Relaxed crystal structures

Lu2S3 (Pnma), relaxed in r2SCAN:
{"group": "Pnma", "cell": {"a": 10.402, "b": 3.768, "c": 10.366}, "sites": [["Lu", "4c", 0.011, 0.25, 0.1871], ["Lu", "4c", 0.1917, 0.25, 0.5038], ["S", "4c", 0.118, 0.25, 0.9441], ["S", "4c", 0.2742, 0.25, 0.1923], ["S", "4c", 0.4538, 0.25, 0.8728]]}

BaCu2S2 (Pnma), relaxed in r2SCAN:
{"group": "Pnma", "cell": {"a": 9.236, "b": 4.026, "c": 10.358}, "sites": [["Ba", "4c", 0.2606, 0.75, 0.3241], ["Cu", "4c", 0.0568, 0.25, 0.1141], ["Cu", "4c", 0.4172, 0.75, 0.0439], ["S", "4c", 0.4815, 0.25, 0.1668], ["S", "4c", 0.1567, 0.75, 0.0413]]}

BaMg2Sb2 (Pnma), relaxed in r2SCAN:
{"group": "Pnma", "cell": {"a": 11.319, "b": 4.67, "c": 12.034}, "sites": [["Ba", "4c", 0.2476, 0.75, 0.3162], ["Mg", "4c", 0.0472, 0.25, 0.1009], ["Mg", "4c", 0.412, 0.75, 0.0485], ["Sb", "4c", 0.4842, 0.25, 0.17], ["Sb", "4c", 0.1651, 0.75, 0.0288]]}

Ca2MgSb2 (Pnma), relaxed in r2SCAN:
{"group": "Pnma", "cell": {"a": 7.411, "b": 4.637, "c": 17.504}, "sites": [["Ca", "4c", 0.2751, 0.75, 0.4469], ["Ca", "4c", 0.4599, 0.75, 0.2248], ["Mg", "4c", 0.6265, 0.25, 0.3486], ["Sb", "4c", 0.2442, 0.25, 0.3141], ["Sb", "4c", 0.731, 0.75, 0.4264]]}

Ca3Sb2 (Pnma), relaxed in r2SCAN:
{"group": "Pnma", "cell": {"a": 12.221, "b": 4.573, "c": 11.643}, "sites": [["Sb", "4c", 0.0068, 0.25, 0.1901], ["Sb", "4c", 0.1944, 0.25, 0.5019], ["Ca", "4c", 0.1147, 0.25, 0.9457], ["Ca", "4c", 0.2718, 0.25, 0.1979], ["Ca", "4c", 0.4547, 0.25, 0.8738]]}

BaCa2Sb2 (Pnma), relaxed in r2SCAN:
{"group": "Pnma", "cell": {"a": 12.671, "b": 4.869, "c": 11.768}, "sites": [["Sb", "4c", -0.0017, 0.25, 0.1848], ["Sb", "4c", 0.2134, 0.25, 0.518], ["Ca", "4c", 0.1092, 0.25, 0.9499], ["Ca", "4c", 0.2683, 0.25, 0.2023], ["Ba", "4c", 0.4475, 0.25, 0.8738]]}

Ca3SbAs (Pnma), relaxed in r2SCAN:
{"group": "Pnma", "cell": {"a": 11.901, "b": 4.489, "c": 11.064}, "sites": [["As", "4c", 0.0041, 0.25, 0.1888], ["Sb", "4c", 0.197, 0.25, 0.5022], ["Ca", "4c", 0.1052, 0.25, 0.9454], ["Ca", "4c", 0.2699, 0.25, 0.205], ["Ca", "4c", 0.4564, 0.25, 0.8625]]}
